Relaxed structures: P63/mmc Ti3AlC2(0001) on Fm-3m Al(111)

7 cells of Ti3AlC2(0001) on 9 of Al(111), with [1-540] along [10-1]; the film is strained by +4.0% and +4.0% in the plane and −2.1% along its normal. The learned potential PET-MAD placed the film on the substrate, for up to three pairs of terminations. DFT then relaxed up to 6 Å on each side of the interface, with the rest of the substrate held and the rest of the film rigid, and the same atoms of each slab alone.

The interface (68 Al, 28 C and 42 Ti atoms), relaxed in r2SCAN+rVV10:
138
Lattice="8.4381 0 0 -4.219 7.3076 0 0 0 43.2" pbc="T T F"
Al 1.405 0.803 6.739
Al 4.217 0.803 6.739
Al 7.03 0.803 6.739
Al -0.002 3.239 6.739
Al 2.811 3.239 6.739
Al 5.624 3.239 6.739
Al -1.408 5.675 6.739
Al 1.405 5.675 6.739
Al 4.217 5.675 6.739
Al 0.002 1.62 9.058
Al 2.814 1.62 9.058
Al 5.627 1.62 9.058
Al -1.405 4.056 9.058
Al 1.408 4.056 9.058
Al 4.221 4.056 9.058
Al -2.811 6.492 9.058
Al 0.002 6.492 9.058
Al 2.814 6.492 9.058
Al 0 0 11.354
Al 2.813 0 11.354
Al 5.625 0 11.354
Al -1.406 2.436 11.354
Al 1.406 2.436 11.354
Al 4.219 2.436 11.354
Al -2.813 4.872 11.354
Al 0 4.872 11.354
Al 2.813 4.872 11.354
Al 1.406 0.812 13.651
Al 4.219 0.812 13.651
Al 7.032 0.812 13.651
Al 0 3.248 13.651
Al 2.813 3.248 13.651
Al 5.625 3.248 13.651
Al -1.406 5.684 13.651
Al 1.406 5.684 13.651
Al 4.219 5.684 13.651
Al 0.043 1.617 15.893
Al 2.856 1.584 15.926
Al -1.372 4.057 15.947
Al -2.786 6.458 15.943
Al 2.815 6.465 15.917
Al 5.653 1.627 15.954
Al 1.452 4.032 15.967
Al 4.246 4.032 15.955
Al 0.023 6.48 15.973
Al 8.274 0.015 18.055
Al 1.586 2.176 18.182
Al -1.145 2.605 18.189
Al 5.586 0.107 18.256
Al 4.358 2.435 18.316
Al 2.78 4.826 18.301
Al 0.166 4.91 18.302
Al 5.552 4.896 18.303
Al -1.446 7.095 18.27
Ti 3.498 0.981 20.602
Ti 6.435 1.938 20.606
Ti 1.033 3.088 20.611
Ti 4.094 4.059 20.62
Ti -1.35 5.113 20.615
Ti 1.689 6.113 20.626
Ti -3.684 7.19 20.605
C 5.288 0.561 21.647
C -0.139 1.628 21.602
C 2.861 2.692 21.639
C 5.898 3.706 21.643
C 3.509 5.813 21.636
C -1.917 6.864 21.642
C 0.456 4.774 21.665
Ti 7.112 0.236 22.907
Ti 1.675 1.297 22.907
Ti 4.685 2.329 22.923
Ti -0.748 3.363 22.912
Ti 2.284 4.415 22.924
Ti -3.142 5.456 22.92
Ti -0.135 6.508 22.911
C 3.481 0.937 24.189
C 6.498 1.974 24.186
C 1.071 3.021 24.187
C 4.088 4.066 24.185
C -1.339 5.107 24.19
C 1.681 6.154 24.191
C -3.747 7.199 24.185
Ti 5.296 0.587 25.22
Ti -0.128 1.631 25.22
Ti 2.885 2.675 25.22
Ti 5.899 3.719 25.22
Ti 0.474 4.763 25.22
Ti 3.488 5.807 25.22
Ti -1.936 6.851 25.22
Al 7.106 0.238 27.473
Al 1.681 1.282 27.473
Al 4.695 2.326 27.473
Al -0.73 3.37 27.473
Al 2.284 4.414 27.473
Al -3.14 5.458 27.473
Al -0.127 6.502 27.473
Ti 5.297 0.587 29.726
Ti -0.128 1.631 29.726
Ti 2.886 2.675 29.726
Ti 5.899 3.719 29.726
Ti 0.475 4.763 29.726
Ti 3.489 5.807 29.726
Ti -1.936 6.851 29.726
C 3.488 0.936 30.758
C 6.502 1.98 30.758
C 1.077 3.024 30.758
C 4.091 4.068 30.758
C -1.334 5.112 30.758
C 1.68 6.156 30.758
C -3.745 7.2 30.758
Ti 7.102 0.24 32.021
Ti 1.678 1.284 32.021
Ti 4.691 2.328 32.021
Ti -0.733 3.372 32.021
Ti 2.28 4.415 32.021
Ti -3.144 5.459 32.021
Ti -0.13 6.503 32.021
C 5.295 0.587 33.288
C -0.129 1.631 33.288
C 2.884 2.675 33.288
C 5.898 3.719 33.288
C 0.473 4.763 33.288
C 3.487 5.807 33.288
C -1.938 6.851 33.288
Ti 3.486 0.935 34.325
Ti 6.5 1.979 34.325
Ti 1.075 3.023 34.325
Ti 4.089 4.067 34.325
Ti -1.336 5.111 34.325
Ti 1.678 6.154 34.325
Ti -3.746 7.198 34.325
Al 7.111 0.241 36.525
Al 1.687 1.285 36.525
Al 4.701 2.329 36.525
Al -0.724 3.373 36.525
Al 2.29 4.417 36.525
Al -3.135 5.46 36.525
Al -0.121 6.504 36.525

The strained slab of P63/mmc Ti3AlC2(0001) alone (14 Al, 28 C and 42 Ti atoms), relaxed in r2SCAN+rVV10:
84
Lattice="8.4381 0 0 -4.219 7.3076 0 0 0 30.24" pbc="T T F"
Ti 3.478 0.94 7.154
Ti 6.492 1.984 7.154
Ti 1.067 3.028 7.154
Ti 4.081 4.072 7.154
Ti -1.343 5.116 7.154
Ti 1.67 6.16 7.154
Ti -3.754 7.204 7.154
C 5.293 0.593 8.092
C -0.132 1.637 8.092
C 2.882 2.681 8.092
C 5.896 3.725 8.092
C 0.471 4.769 8.092
C 3.485 5.813 8.092
C -1.94 6.857 8.092
Ti 7.102 0.245 9.427
Ti 1.677 1.289 9.427
Ti 4.691 2.333 9.427
Ti -0.733 3.377 9.427
Ti 2.28 4.421 9.427
Ti -3.144 5.465 9.427
Ti -0.131 6.508 9.427
C 3.486 0.939 10.683
C 6.499 1.983 10.683
C 1.075 3.027 10.683
C 4.088 4.071 10.683
C -1.336 5.115 10.683
C 1.677 6.159 10.683
C -3.747 7.203 10.683
Ti 5.295 0.592 11.717
Ti -0.13 1.636 11.717
Ti 2.884 2.679 11.717
Ti 5.898 3.723 11.717
Ti 0.473 4.767 11.717
Ti 3.487 5.811 11.717
Ti -1.938 6.855 11.717
Al 7.104 0.243 13.969
Al 1.68 1.287 13.969
Al 4.694 2.33 13.969
Al -0.731 3.374 13.969
Al 2.283 4.418 13.969
Al -3.142 5.462 13.969
Al -0.128 6.506 13.969
Ti 5.295 0.592 16.222
Ti -0.129 1.636 16.222
Ti 2.884 2.679 16.222
Ti 5.898 3.723 16.222
Ti 0.474 4.767 16.222
Ti 3.487 5.811 16.222
Ti -1.937 6.855 16.222
C 3.487 0.941 17.255
C 6.5 1.984 17.255
C 1.076 3.028 17.255
C 4.09 4.072 17.255
C -1.335 5.116 17.255
C 1.679 6.16 17.255
C -3.746 7.204 17.255
Ti 7.101 0.244 18.517
Ti 1.676 1.288 18.517
Ti 4.69 2.332 18.517
Ti -0.735 3.376 18.517
Ti 2.279 4.42 18.517
Ti -3.145 5.464 18.517
Ti -0.132 6.508 18.517
C 5.294 0.591 19.784
C -0.131 1.635 19.784
C 2.883 2.679 19.784
C 5.896 3.723 19.784
C 0.472 4.767 19.784
C 3.486 5.811 19.784
C -1.939 6.855 19.784
Ti 3.485 0.939 20.821
Ti 6.499 1.983 20.821
Ti 1.074 3.027 20.821
Ti 4.088 4.071 20.821
Ti -1.337 5.115 20.821
Ti 1.677 6.159 20.821
Ti -3.748 7.203 20.821
Al 7.11 0.245 23.021
Al 1.686 1.289 23.021
Al 4.699 2.333 23.021
Al -0.725 3.377 23.021
Al 2.288 4.421 23.021
Al -3.136 5.465 23.021
Al -0.122 6.509 23.021

The interface (68 Al, 28 C and 42 Ti atoms), relaxed in r2SCAN+rVV10:
138
Lattice="8.4381 0 0 -4.219 7.3076 0 0 0 43.2" pbc="T T F"
Al 1.405 0.803 6.823
Al 4.217 0.803 6.823
Al 7.03 0.803 6.823
Al -0.002 3.239 6.823
Al 2.811 3.239 6.823
Al 5.624 3.239 6.823
Al -1.408 5.675 6.823
Al 1.405 5.675 6.823
Al 4.217 5.675 6.823
Al 0.002 1.62 9.142
Al 2.814 1.62 9.142
Al 5.627 1.62 9.142
Al -1.405 4.056 9.142
Al 1.408 4.056 9.142
Al 4.221 4.056 9.142
Al -2.811 6.492 9.142
Al 0.002 6.492 9.142
Al 2.814 6.492 9.142
Al 0 0 11.438
Al 2.813 0 11.438
Al 5.625 0 11.438
Al -1.406 2.436 11.438
Al 1.406 2.436 11.438
Al 4.219 2.436 11.438
Al -2.813 4.872 11.438
Al 0 4.872 11.438
Al 2.813 4.872 11.438
Al 1.406 0.812 13.735
Al 4.219 0.812 13.735
Al 7.032 0.812 13.735
Al 0 3.248 13.735
Al 2.813 3.248 13.735
Al 5.625 3.248 13.735
Al -1.406 5.684 13.735
Al 1.406 5.684 13.735
Al 4.219 5.684 13.735
Al 0.022 1.613 16.05
Al 2.835 1.59 16.018
Al 5.647 1.605 16.026
Al 1.419 4.038 16.023
Al 4.251 4.042 15.983
Al -1.374 4.058 16.025
Al -2.792 6.484 16.018
Al 0.015 6.481 16.048
Al 2.818 6.489 16.018
Al 5.625 0.016 18.329
Al 1.487 2.375 18.279
Al 4.245 2.427 18.262
Al -1.371 2.469 18.29
Al 0.069 4.849 18.316
Al 2.848 4.835 18.252
Al 5.635 4.85 18.276
Al -1.397 7.251 18.317
Al 4.198 7.262 18.282
Al 4.186 4.048 20.499
Al 1.214 0.503 20.58
Al 3.992 0.983 20.581
Al 6.917 1.079 20.578
Al 0.368 3.179 20.577
Al -1.392 5.356 20.589
Al 1.728 5.765 20.585
Ti 3 2.642 22.747
Ti 6.047 3.688 22.743
Ti 3.617 5.797 22.749
Ti 5.447 0.519 22.821
Ti 0.004 1.61 22.833
Ti 0.565 4.745 22.819
Ti -1.77 6.855 22.826
C 7.25 0.199 23.841
C 1.823 1.272 23.838
C 4.823 2.304 23.789
C -0.615 3.345 23.841
C 2.425 4.394 23.792
C -3.002 5.425 23.788
C 0.01 6.476 23.856
Ti 3.628 0.924 25.102
Ti 6.628 1.958 25.098
Ti 1.22 3.002 25.097
Ti 4.227 4.04 25.071
Ti -1.212 5.079 25.102
Ti 1.824 6.118 25.102
Ti -3.61 7.162 25.097
C 5.432 0.557 26.369
C 0.008 1.602 26.369
C 3.021 2.645 26.369
C 6.035 3.689 26.369
C 0.61 4.733 26.369
C 3.624 5.777 26.369
C -1.8 6.821 26.369
Ti 7.241 0.209 27.402
Ti 1.817 1.254 27.402
Ti 4.83 2.297 27.402
Ti -0.594 3.341 27.402
Ti 2.419 4.385 27.402
Ti -3.005 5.429 27.402
Ti 0.008 6.473 27.402
Al 3.625 0.908 29.655
Al 6.639 1.952 29.655
Al 1.214 2.996 29.655
Al 4.228 4.04 29.655
Al -1.197 5.083 29.655
Al 1.817 6.127 29.655
Al -3.607 7.171 29.655
Ti 7.241 0.209 31.909
Ti 1.817 1.253 31.909
Ti 4.83 2.297 31.909
Ti -0.594 3.341 31.909
Ti 2.42 4.385 31.909
Ti -3.005 5.429 31.909
Ti 0.009 6.473 31.909
C 5.434 0.558 32.938
C 0.009 1.602 32.938
C 3.023 2.646 32.938
C 6.036 3.69 32.938
C 0.612 4.734 32.938
C 3.625 5.778 32.938
C -1.799 6.822 32.938
Ti 3.625 0.905 34.18
Ti 6.638 1.949 34.18
Ti 1.214 2.993 34.18
Ti 4.227 4.037 34.18
Ti -1.197 5.081 34.18
Ti 1.816 6.125 34.18
Ti -3.608 7.169 34.18
C 7.242 0.21 35.516
C 1.818 1.254 35.516
C 4.831 2.298 35.516
C -0.593 3.342 35.516
C 2.42 4.386 35.516
C -3.004 5.43 35.516
C 0.01 6.474 35.516
Ti 5.433 0.558 36.407
Ti 0.008 1.602 36.407
Ti 3.022 2.646 36.407
Ti 6.035 3.689 36.407
Ti 0.611 4.733 36.407
Ti 3.624 5.777 36.407
Ti -1.8 6.821 36.407

The strained slab of P63/mmc Ti3AlC2(0001) alone (14 Al, 28 C and 42 Ti atoms), relaxed in r2SCAN+rVV10:
84
Lattice="8.4381 0 0 -4.219 7.3076 0 0 0 30.24" pbc="T T F"
Al 3.599 0.911 7.208
Al 6.613 1.955 7.208
Al 1.189 2.999 7.208
Al 4.202 4.043 7.208
Al -1.222 5.087 7.208
Al 1.791 6.131 7.208
Al -3.633 7.174 7.208
Ti 5.398 0.572 9.388
Ti -0.027 1.616 9.388
Ti 2.987 2.66 9.388
Ti 6 3.704 9.388
Ti 0.576 4.748 9.388
Ti 3.59 5.792 9.388
Ti -1.835 6.836 9.388
C 7.216 0.222 10.441
C 1.792 1.266 10.441
C 4.805 2.31 10.441
C -0.619 3.354 10.441
C 2.394 4.398 10.441
C -3.03 5.442 10.441
C -0.017 6.486 10.441
Ti 3.599 0.916 11.704
Ti 6.613 1.96 11.704
Ti 1.188 3.004 11.704
Ti 4.202 4.048 11.704
Ti -1.223 5.092 11.704
Ti 1.791 6.136 11.704
Ti -3.634 7.18 11.704
C 5.406 0.566 12.984
C -0.018 1.609 12.984
C 2.995 2.653 12.984
C 6.009 3.697 12.984
C 0.584 4.741 12.984
C 3.598 5.785 12.984
C -1.827 6.829 12.984
Ti 7.215 0.218 14.018
Ti 1.79 1.262 14.018
Ti 4.804 2.305 14.018
Ti -0.621 3.349 14.018
Ti 2.393 4.393 14.018
Ti -3.031 5.437 14.018
Ti -0.018 6.481 14.018
Al 3.599 0.916 16.271
Al 6.613 1.96 16.271
Al 1.188 3.004 16.271
Al 4.202 4.048 16.271
Al -1.223 5.091 16.271
Al 1.791 6.135 16.271
Al -3.634 7.179 16.271
Ti 7.215 0.218 18.524
Ti 1.791 1.261 18.524
Ti 4.804 2.305 18.524
Ti -0.62 3.349 18.524
Ti 2.393 4.393 18.524
Ti -3.031 5.437 18.524
Ti -0.018 6.481 18.524
C 5.407 0.566 19.554
C -0.017 1.61 19.554
C 2.996 2.654 19.554
C 6.01 3.698 19.554
C 0.586 4.742 19.554
C 3.599 5.786 19.554
C -1.825 6.83 19.554
Ti 3.598 0.913 20.795
Ti 6.612 1.957 20.795
Ti 1.187 3.001 20.795
Ti 4.201 4.045 20.795
Ti -1.223 5.089 20.795
Ti 1.79 6.133 20.795
Ti -3.634 7.177 20.795
C 7.216 0.218 22.131
C 1.791 1.262 22.131
C 4.805 2.306 22.131
C -0.619 3.35 22.131
C 2.394 4.394 22.131
C -3.03 5.438 22.131
C -0.017 6.482 22.131
Ti 5.406 0.566 23.022
Ti -0.018 1.61 23.022
Ti 2.995 2.654 23.022
Ti 6.009 3.697 23.022
Ti 0.585 4.741 23.022
Ti 3.598 5.785 23.022
Ti -1.826 6.829 23.022
